Relaxed surfaces of CeCu3Mn4O12 (Im-3)

Miller indices refer to the conventional cell with roughly a = 7.4 Å. A slab's termination, or an adsorbate's site, needn't be the most stable one. Unless it was free, the lattice is the bulk crystal's, which may come from another functional.

A (100) slab (3 Ce, 9 Cu, 12 Mn and 36 O atoms, net moment 33 μB), relaxed in r2SCAN with the first 28 atoms held:
60
Lattice="7.2868 0 0 0 7.2868 0 0 0 25.2112" pbc="T T F"
Ce 7.24 0.001 6.605
O 6.081 2.121 6.593
O 1.421 2.278 6.585
Cu 0.001 3.644 6.554
O 1.42 5.01 6.585
O 6.076 5.163 6.592
Cu 2.847 3.644 6.829
Cu 3.626 0.002 7.056
O 1.937 0.001 7.72
O 5.304 0 7.745
O 3.651 2.311 8
O 3.65 4.975 8.001
Mn 5.503 1.873 8.311
Mn 5.503 5.412 8.31
Mn 1.771 1.824 8.391
Mn 1.77 5.463 8.391
O 7.283 1.315 8.753
O 7.283 5.974 8.751
O 1.474 3.644 8.935
O 5.821 3.642 8.887
Cu 0 0 10.183
Cu 3.643 0 10.183
O 2.344 1.465 10.183
O 4.942 1.465 10.183
Cu 0 3.643 10.183
Ce 3.643 3.643 10.183
O 2.344 5.822 10.183
O 4.942 5.822 10.183
O 1.48 3.643 11.466
O 5.799 3.643 11.45
O 7.285 1.31 11.624
O 7.286 5.977 11.623
Mn 1.802 1.801 12.03
Mn 5.472 1.796 12.013
Mn 1.802 5.486 12.03
Mn 5.472 5.49 12.013
O 3.64 2.356 12.313
O 3.64 4.931 12.313
O 2.179 0 12.599
O 5.1 0 12.594
O 5.976 2.21 13.749
Cu 7.282 3.644 13.734
O 5.976 5.077 13.748
O 1.304 2.213 13.755
Cu 3.639 3.644 13.845
O 1.304 5.074 13.755
Cu 3.638 0 14.004
Ce 7.283 0 14.114
O 3.639 2.224 15.158
O 3.639 5.063 15.158
O 2.117 0 15.288
O 5.16 0 15.28
Mn 5.455 1.974 15.64
Mn 5.454 5.313 15.641
Mn 1.823 1.972 15.658
Mn 1.824 5.315 15.658
O 7.28 1.45 15.875
O 7.28 5.837 15.875
O 1.622 3.643 16.304
O 5.657 3.643 16.289

A (100) slab with O added as an adsorbate (3 Ce, 9 Cu, 12 Mn and 37 O atoms, net moment 31 μB), relaxed in r2SCAN with the first 32 atoms held:
61
Lattice="7.2868 0 0 0 7.2868 0 0 0 25.2112" pbc="T T F"
O 1.611 3.643 6.441
O 5.68 3.643 6.447
O 0.001 1.438 6.855
O 0.001 5.849 6.855
Mn 1.821 1.967 7.08
Mn 5.471 1.969 7.09
Mn 1.822 5.32 7.079
Mn 5.47 5.318 7.088
O 2.122 0 7.474
O 5.168 0 7.477
O 3.647 2.224 7.534
O 3.646 5.063 7.533
Ce 0.004 -0.001 8.658
Cu 3.644 0 8.759
Cu 3.642 3.644 8.837
O 1.312 2.211 8.967
O 5.983 2.211 8.964
Cu 0.004 3.644 8.98
O 1.312 5.076 8.967
O 5.983 5.076 8.965
O 2.179 0 10.183
O 5.108 0 10.183
O 3.643 2.344 10.349
O 3.643 4.942 10.349
Mn 1.822 1.822 10.706
Mn 5.465 1.822 10.706
Mn 1.822 5.465 10.706
Mn 5.465 5.465 10.706
O 0 1.299 11.063
O 0 5.988 11.063
O 1.465 3.643 11.229
O 5.822 3.643 11.229
O 2.337 1.426 12.521
O 4.936 1.466 12.521
Ce 3.653 3.659 12.539
Cu 7.286 3.669 12.512
Cu 3.655 7.278 12.518
Cu 7.285 7.266 12.493
O 2.356 5.83 12.565
O 4.954 5.832 12.553
O 1.491 3.637 13.764
O 5.814 3.66 13.811
O 7.275 1.287 13.927
O 0.025 5.994 14.02
Mn 1.792 1.827 14.293
Mn 5.467 1.866 14.348
Mn 1.878 5.445 14.409
Mn 5.443 5.462 14.423
O 3.618 2.333 14.581
O 3.668 4.926 14.665
O 5.121 0.025 14.984
O 2.113 7.276 15.035
Ce 7.232 0.025 16.031
O 6.031 2.137 16.041
O 1.25 2.209 16.021
Cu 7.241 3.661 16.086
O 1.491 4.904 16.146
O 6.077 5.214 16.118
Cu 3.634 0.675 16.177
Cu 2.75 3.404 16.551
O 3.525 1.99 17.389

A (100) slab with O added as an adsorbate (3 Ce, 9 Cu, 12 Mn and 37 O atoms, net moment 31 μB), relaxed in r2SCAN with the first 32 atoms held:
61
Lattice="7.2868 0 0 0 7.2868 0 0 0 25.2112" pbc="T T F"
O 1.611 3.643 6.441
O 5.68 3.643 6.447
O 0.001 1.438 6.855
O 0.001 5.849 6.855
Mn 1.821 1.967 7.08
Mn 5.471 1.969 7.09
Mn 1.822 5.32 7.079
Mn 5.47 5.318 7.088
O 2.122 0 7.474
O 5.168 0 7.477
O 3.647 2.224 7.534
O 3.646 5.063 7.533
Ce 0.004 -0.001 8.658
Cu 3.644 0 8.759
Cu 3.642 3.644 8.837
O 1.312 2.211 8.967
O 5.983 2.211 8.964
Cu 0.004 3.644 8.98
O 1.312 5.076 8.967
O 5.983 5.076 8.965
O 2.179 0 10.183
O 5.108 0 10.183
O 3.643 2.344 10.349
O 3.643 4.942 10.349
Mn 1.822 1.822 10.706
Mn 5.465 1.822 10.706
Mn 1.822 5.465 10.706
Mn 5.465 5.465 10.706
O 0 1.299 11.063
O 0 5.988 11.063
O 1.465 3.643 11.229
O 5.822 3.643 11.229
Cu 3.68 0 12.524
Cu 7.225 0 12.498
O 2.376 1.458 12.507
Ce 3.701 3.643 12.531
Cu 7.269 3.644 12.512
O 2.375 5.829 12.507
O 4.955 1.468 12.569
O 4.955 5.819 12.57
O 1.492 3.643 13.711
O 5.814 3.644 13.862
O 7.27 1.281 13.976
O 7.269 6.006 13.976
Mn 1.765 1.807 14.259
Mn 1.764 5.48 14.259
Mn 5.49 1.819 14.489
Mn 5.489 5.469 14.489
O 3.649 2.313 14.701
O 3.648 4.973 14.701
O 2.121 0 14.771
O 5.088 0 15.122
Cu 2.833 3.644 15.836
O 1.405 2.305 16.013
O 1.404 4.983 16.013
Cu 7.269 3.643 16.105
Cu 3.453 0 16.191
O 6.095 2.114 16.155
O 6.094 5.172 16.155
Ce 0.253 0 16.293
O 1.944 0.001 17.339

A (100) slab (3 Ce, 9 Cu, 12 Mn and 36 O atoms, net moment 33 μB), relaxed in r2SCAN with the first 32 atoms held:
60
Lattice="7.2868 0 0 0 7.2868 0 0 0 25.2112" pbc="T T F"
O 1.611 3.643 6.441
O 5.68 3.643 6.447
O 0.001 1.438 6.855
O 0.001 5.849 6.855
Mn 1.821 1.967 7.08
Mn 5.471 1.969 7.09
Mn 1.822 5.32 7.079
Mn 5.47 5.318 7.088
O 2.122 0 7.474
O 5.168 0 7.477
O 3.647 2.224 7.534
O 3.646 5.063 7.533
Ce 0.004 -0.001 8.658
Cu 3.644 0 8.759
Cu 3.642 3.644 8.837
O 1.312 2.211 8.967
O 5.983 2.211 8.964
Cu 0.004 3.644 8.98
O 1.312 5.076 8.967
O 5.983 5.076 8.965
O 2.179 0 10.183
O 5.108 0 10.183
O 3.643 2.344 10.349
O 3.643 4.942 10.349
Mn 1.822 1.822 10.706
Mn 5.465 1.822 10.706
Mn 1.822 5.465 10.706
Mn 5.465 5.465 10.706
O 0 1.299 11.063
O 0 5.988 11.063
O 1.465 3.643 11.229
O 5.822 3.643 11.229
Cu 3.667 0.001 12.514
Cu 7.258 0 12.486
Ce 3.666 3.643 12.51
Cu 7.286 3.644 12.499
O 2.357 1.445 12.556
O 4.942 1.478 12.565
O 2.358 5.841 12.556
O 4.942 5.81 12.566
O 1.485 3.643 13.759
O 5.825 3.645 13.82
O 7.283 1.309 13.953
O 7.283 5.975 13.95
Mn 1.771 1.822 14.32
Mn 1.772 5.465 14.319
Mn 5.51 1.877 14.413
Mn 5.51 5.411 14.412
O 3.655 2.314 14.718
O 3.655 4.973 14.72
O 5.314 0.001 14.98
O 1.937 7.286 14.998
Cu 3.629 0.003 15.644
Cu 2.846 3.644 15.882
O 6.085 2.13 16.129
O 1.42 2.279 16.124
O 1.421 5.007 16.124
O 6.09 5.163 16.128
Ce 7.248 7.282 16.11
Cu 0.008 3.643 16.164
